Relaxed surfaces of IrSrTlH6 (F-43m)

Miller indices refer to the conventional cell with roughly a = 7.7 Å. A slab's termination, or an adsorbate's site, needn't be the most stable one. Unless it was free, the lattice is the bulk crystal's, which may come from another functional.

A (111) slab (18 H, 3 Ir, 3 Sr and 3 Tl atoms), relaxed in r2SCAN with the first 9 atoms held:
27
Lattice="5.5259 0 0 -2.763 4.7856 0 0 0 26.6797" pbc="T T F"
Sr 0 0 12.212
H -1.185 2.506 12.372
H 1.185 2.506 12.372
H 0 4.559 12.372
Ir 0 3.19 13.34
H 0 1.822 14.307
H -1.185 3.875 14.307
H 1.185 3.875 14.307
Tl 2.763 1.595 14.468
H 0 1.322 7.75
H -1.618 4.125 7.75
H 1.618 4.125 7.75
Sr 2.763 1.595 8.096
Ir 0 0 8.772
H 1.164 0.672 9.785
H 4.362 0.672 9.785
H 2.763 3.442 9.785
Tl 0 3.19 10.105
H 1.521 0.878 16.797
H 4.005 0.878 16.797
H 2.763 3.03 16.797
Sr 0 3.19 16.762
Ir 2.763 1.595 17.687
H 2.763 0.259 18.679
H 1.606 2.263 18.679
H 3.92 2.263 18.679
Tl 0 0 19.227

A (110) slab (24 H, 4 Ir, 4 Sr and 4 Tl atoms), relaxed in r2SCAN with the first 14 atoms held:
36
Lattice="5.5259 0 0 0 7.8148 0 0 0 26.059" pbc="T T F"
Tl 0 1.954 11.648
H 2.763 2.231 11.648
Ir 2.763 3.907 11.648
H 2.763 5.583 11.648
Sr 0 5.861 11.648
H 1.578 3.907 12.833
H 3.948 3.907 12.833
H 1.185 0 13.226
H 4.341 0 13.226
Ir 0 0 14.411
H 0 1.676 14.411
Sr 2.763 1.954 14.411
Tl 2.763 5.861 14.411
H 0 6.139 14.411
H 1.123 0.02 7.825
H 4.402 0.02 7.825
Tl 2.763 5.767 8.519
H 0 1.631 8.934
H 0 6.101 8.949
Ir 0 7.761 9.041
Sr 2.763 1.677 9.218
H 1.243 7.668 10.192
H 4.283 7.668 10.192
H 1.594 3.932 10.443
H 3.932 3.932 10.443
H 1.169 0.024 15.616
H 4.357 0.024 15.616
H 1.52 3.76 15.867
H 4.006 3.76 15.867
Sr 0 5.585 16.841
Ir 2.763 3.854 17.018
H 2.763 2.193 17.11
H 2.763 5.538 17.125
Tl 0 1.86 17.54
H 1.64 3.927 18.234
H 3.886 3.927 18.234

A (331) slab (36 H, 6 Ir, 6 Sr and 6 Tl atoms), relaxed in r2SCAN with the first 24 atoms held:
54
Lattice="5.5259 0 0 2.763 12.0435 0 0 0 26.6711" pbc="T T F"
Tl 5.526 2.535 11.095
H 4.341 8.602 11.286
H 6.711 8.602 11.286
H 1.578 4.709 11.8
H 3.948 4.709 11.8
Sr 2.763 10.776 11.991
H 5.526 10.505 12.055
Ir 5.526 8.874 12.439
H 5.526 7.243 12.824
Tl 2.763 6.973 12.887
H 1.185 0.996 13.079
H 4.341 0.996 13.079
H 4.341 9.146 13.593
H 6.711 9.146 13.593
H 5.526 2.899 13.847
Sr 2.763 3.169 13.784
Ir 5.526 1.268 14.232
H 2.763 11.68 14.616
Tl 5.526 11.41 14.68
H 1.578 5.433 14.871
H 3.948 5.433 14.871
H 1.185 1.54 15.385
H 4.341 1.54 15.385
Sr 5.526 7.606 15.577
H 3.885 11.82 7.813
H 7.167 11.82 7.813
H 5.526 1.6 8.527
Sr 2.763 1.709 8.823
Tl 5.526 9.962 9.014
Ir 2.763 12.029 9.015
H 2.763 10.392 9.307
H 1.626 4.219 9.419
H 3.9 4.219 9.419
H 2.763 6.051 10.136
H 1.238 0.157 10.161
H 4.288 0.157 10.161
Sr 5.526 6.21 10.546
Ir 2.763 4.454 10.618
H 2.763 2.832 11.078
H 2.763 7.375 15.693
Ir 2.763 5.719 15.999
H 2.763 4.096 16.375
H 4.278 9.698 16.523
H 6.774 9.698 16.523
Tl 5.526 3.91 16.892
Sr 2.763 11.65 17.14
H 1.591 5.996 17.158
H 3.935 5.996 17.158
H 5.526 11.731 17.364
Ir 5.526 10.063 17.615
H 5.526 8.467 18.085
Tl 2.763 8.045 18.603
H 4.409 10.377 18.793
H 6.643 10.377 18.793

A (551) slab (60 H, 10 Ir, 10 Sr and 10 Tl atoms), relaxed in r2SCAN with the first 36 atoms held:
90
Lattice="5.5259 0 0 2.763 19.7315 0 0 0 27.5954" pbc="T T F"
H 5.526 17.909 11.922
Sr 2.763 18.184 11.883
H 1.185 8.346 12.077
H 4.341 8.346 12.077
H 1.578 4.422 12.235
H 3.948 4.422 12.235
Ir 5.526 16.249 12.156
Tl 2.763 14.315 12.43
H 5.526 14.59 12.391
H 5.526 10.171 13.016
Sr 2.763 10.446 12.977
H 1.185 0.608 13.171
H 4.341 0.608 13.171
Ir 5.526 8.512 13.251
H 4.341 16.415 13.33
H 6.711 16.415 13.33
Tl 2.763 6.577 13.524
H 5.526 6.852 13.485
H 5.526 2.433 14.11
Sr 2.763 2.708 14.071
Ir 5.526 0.774 14.345
H 3.948 12.601 14.266
H 7.104 12.601 14.266
H 4.341 8.678 14.424
H 6.711 8.678 14.424
Tl 5.526 18.571 14.618
H 2.763 18.846 14.58
H 2.763 14.427 15.204
Sr 5.526 14.702 15.166
H 1.578 4.864 15.36
H 3.948 4.864 15.36
Ir 2.763 12.767 15.439
H 1.185 0.94 15.518
H 4.341 0.94 15.518
Tl 5.526 10.833 15.713
H 2.763 11.108 15.674
H 3.884 19.637 7.847
H 7.167 19.637 7.847
H 5.526 1.653 8.734
Tl 5.526 17.657 8.834
H 3.887 11.834 8.898
H 7.165 11.834 8.898
Sr 2.763 1.727 9.005
Ir 0 0 9.063
H 2.763 18.073 9.194
H 1.622 4.145 9.83
H 3.904 4.145 9.83
H 2.763 13.583 9.779
Tl 5.526 9.897 9.903
Ir 2.763 11.929 10.113
Sr 5.526 13.674 10.082
H 1.244 0.056 10.214
H 4.282 0.056 10.214
H 2.763 10.272 10.261
H 2.763 5.911 10.702
Ir 2.763 4.277 11.042
H 4.355 16.107 10.96
H 6.697 16.107 10.96
Sr 5.526 6.03 11.112
H 4 12.004 11.269
H 7.052 12.004 11.269
Tl 5.526 2.294 11.401
H 2.763 2.621 11.355
Sr 5.526 6.906 16.249
H 4.28 16.709 16.336
H 6.772 16.709 16.336
H 2.763 6.676 16.393
Ir 2.763 4.999 16.517
H 3.928 12.953 16.631
H 7.123 12.953 16.631
H 2.763 3.342 16.707
Sr 2.763 18.648 17.078
Tl 5.526 3.14 17.261
H 5.526 18.65 17.333
H 4.285 8.909 17.378
H 6.767 8.909 17.378
Ir 5.526 16.967 17.458
H 1.592 5.151 17.701
H 3.934 5.151 17.701
H 5.526 15.337 17.782
Sr 2.763 10.786 18.16
Tl 2.763 15.023 18.253
H 5.526 10.853 18.409
Ir 5.526 9.169 18.505
H 4.406 17.2 18.655
H 6.646 17.2 18.655
H 5.526 7.536 18.825
Tl 2.763 7.09 19.318
H 4.408 9.376 19.707
H 6.644 9.376 19.707
